Relaxed point defects in Zr3GeAl2 (Cmcm)

Each is one defect in a periodic cell, named by the atoms that it adds and removes. Nearby atoms may have rearranged, and its site needn't be the most stable one. Unless it was free, the lattice is the bulk crystal's, which may come from another functional.

One Zr vacancy (Al20Ge10Zr29), relaxed in r2SCAN:
59
Lattice="0 -10.3166 0 -9.6503 5.1583 0 0 0 -11.7574" pbc="T T T"
Al -3.879 -4.31 -10.774
Al 0 -4.348 -10.771
Al -5.771 0.849 -10.774
Zr -5.815 -6.628 -10.727
Zr -1.944 -6.61 -10.743
Al -7.93 -4.289 -10.652
Zr 0 -1.555 -10.749
Zr -7.706 -1.451 -10.743
Zr -3.836 -1.47 -10.727
Al -1.72 0.869 -10.652
Ge -7.721 -6.026 -8.818
Ge -3.868 -5.954 -8.818
Ge 0 -5.99 -8.818
Zr -1.935 -3.659 -8.818
Zr -5.799 -3.636 -8.818
Ge -1.929 -0.868 -8.818
Ge -5.782 -0.796 -8.818
Zr -7.716 1.499 -8.818
Zr -3.851 1.522 -8.818
Al -7.93 -4.289 -6.984
Al -1.72 0.869 -6.984
Zr -5.815 -6.628 -6.909
Zr -1.944 -6.61 -6.893
Al -3.879 -4.31 -6.862
Al 0 -4.348 -6.865
Zr 0 -1.555 -6.887
Zr -7.706 -1.451 -6.893
Zr -3.836 -1.47 -6.909
Al -5.771 0.849 -6.862
Al -7.739 -5.977 -4.926
Al -3.881 -5.995 -4.9
Al 0 -6.019 -4.905
Zr -5.844 -3.68 -4.916
Zr -1.93 -3.677 -4.881
Al -5.769 -0.837 -4.9
Al -1.911 -0.819 -4.926
Zr -7.721 1.482 -4.881
Zr -3.806 1.479 -4.916
Zr 0 -8.833 -4.799
Zr -5.801 -6.692 -2.939
Zr -1.939 -6.687 -2.939
Ge -7.705 -4.377 -2.939
Ge -3.886 -4.361 -2.939
Ge 0 -4.379 -2.939
Zr -7.711 -1.529 -2.939
Zr -3.849 -1.534 -2.939
Zr 0 -1.547 -2.939
Ge -5.764 0.797 -2.939
Ge -1.945 0.781 -2.939
Zr 0 -8.833 -1.08
Al -7.739 -5.977 -0.953
Al -3.881 -5.995 -0.979
Al 0 -6.019 -0.974
Zr -5.844 -3.68 -0.963
Zr -1.93 -3.677 -0.998
Al -5.769 -0.837 -0.979
Al -1.911 -0.819 -0.953
Zr -7.721 1.482 -0.998
Zr -3.806 1.479 -0.963

One Al vacancy (Al19Ge10Zr30, net moment 1.2 μB), relaxed in r2SCAN:
59
Lattice="0 -10.3166 0 -9.6503 5.1583 0 0 0 -11.7574" pbc="T T T"
Al -7.725 -4.318 -10.781
Al -3.848 -4.318 -10.781
Al 0 -4.306 -10.775
Al -5.802 0.84 -10.781
Al -1.925 0.841 -10.781
Zr -5.783 -6.637 -10.749
Zr -1.925 -6.642 -10.734
Zr -7.725 -1.483 -10.734
Zr -3.867 -1.479 -10.749
Zr 0 -1.483 -10.745
Zr 0 -8.77 -8.804
Ge -7.72 -5.948 -8.819
Ge -3.851 -5.946 -8.81
Ge 0 -5.937 -8.816
Zr -5.79 -3.625 -8.815
Zr -1.919 -3.62 -8.81
Ge -5.799 -0.788 -8.81
Ge -1.93 -0.79 -8.819
Zr -7.731 1.538 -8.81
Zr -3.86 1.533 -8.815
Zr -5.788 -6.638 -6.891
Zr -1.907 -6.646 -6.881
Al -7.724 -4.323 -6.851
Zr -7.744 -1.488 -6.881
Zr -3.862 -1.48 -6.891
Zr 0 -1.509 -6.891
Al -1.927 0.835 -6.851
Al 0 -4.363 -6.839
Al -3.851 -4.318 -6.849
Al -5.799 0.84 -6.849
Zr 0 -8.822 -4.877
Al -7.722 -6.018 -4.897
Al -3.841 -6.006 -4.899
Zr -5.795 -3.68 -4.865
Zr -1.892 -3.716 -4.854
Al -1.928 -0.859 -4.897
Al -5.809 -0.847 -4.899
Zr -7.758 1.443 -4.854
Zr -3.855 1.478 -4.865
Zr -1.853 -6.679 -2.983
Ge 0 -4.407 -2.951
Zr -7.797 -1.521 -2.983
Zr -5.78 -6.69 -2.932
Ge -7.726 -4.364 -2.945
Ge -3.856 -4.365 -2.943
Zr -3.87 -1.532 -2.932
Zr 0 -1.548 -2.93
Ge -5.794 0.793 -2.943
Ge -1.924 0.795 -2.945
Zr 0 -8.817 -1.029
Al -7.721 -5.992 -0.979
Al -3.827 -6 -0.992
Al 0 -5.974 -0.96
Zr -5.787 -3.683 -1.02
Zr -1.915 -3.663 -1.021
Al -5.823 -0.841 -0.992
Al -1.929 -0.834 -0.979
Zr -7.735 1.495 -1.021
Zr -3.863 1.475 -1.02

One Ge vacancy (Al20Ge9Zr30, net moment 1.2 μB), relaxed in r2SCAN:
59
Lattice="0 -10.3166 0 -9.6503 5.1583 0 0 0 -11.7574" pbc="T T T"
Zr -1.901 -6.653 -10.751
Al -7.721 -4.322 -10.783
Al -3.859 -4.318 -10.782
Zr -7.749 -1.495 -10.751
Al -5.791 0.84 -10.782
Al -1.929 0.836 -10.783
Zr -5.78 -6.639 -10.739
Al 0 -4.377 -10.717
Zr -3.87 -1.481 -10.739
Zr 0 -1.502 -10.738
Zr 0 -8.808 -8.818
Ge -7.715 -5.942 -8.818
Ge -3.814 -5.941 -8.818
Zr -5.797 -3.614 -8.818
Zr -1.946 -3.59 -8.818
Ge -5.836 -0.783 -8.818
Ge -1.935 -0.783 -8.818
Zr -3.853 1.544 -8.818
Zr -7.704 1.569 -8.818
Zr -1.901 -6.653 -6.885
Zr -5.78 -6.639 -6.897
Al 0 -4.377 -6.919
Al -7.721 -4.322 -6.853
Al -3.859 -4.318 -6.854
Zr -7.749 -1.495 -6.885
Zr -3.87 -1.481 -6.897
Zr 0 -1.502 -6.898
Al -5.791 0.84 -6.854
Al -1.929 0.836 -6.853
Zr 0 -8.822 -4.865
Al -7.718 -6 -4.903
Al -3.849 -5.999 -4.905
Al 0 -5.98 -4.907
Zr -5.79 -3.679 -4.864
Zr -1.91 -3.672 -4.872
Al -5.801 -0.841 -4.905
Al -1.932 -0.842 -4.903
Zr -7.74 1.486 -4.872
Zr -3.86 1.479 -4.864
Zr -5.786 -6.695 -2.939
Zr -1.923 -6.694 -2.939
Ge -7.723 -4.372 -2.939
Ge -3.849 -4.371 -2.939
Ge 0 -4.357 -2.939
Zr -7.727 -1.536 -2.939
Zr -3.864 -1.537 -2.939
Zr 0 -1.535 -2.939
Ge -5.801 0.788 -2.939
Ge -1.927 0.786 -2.939
Zr 0 -8.822 -1.013
Al -7.718 -6 -0.976
Al -3.849 -5.999 -0.974
Al 0 -5.98 -0.972
Zr -5.79 -3.679 -1.014
Zr -1.91 -3.672 -1.007
Al -5.801 -0.841 -0.974
Al -1.932 -0.842 -0.976
Zr -7.74 1.486 -1.007
Zr -3.86 1.479 -1.014
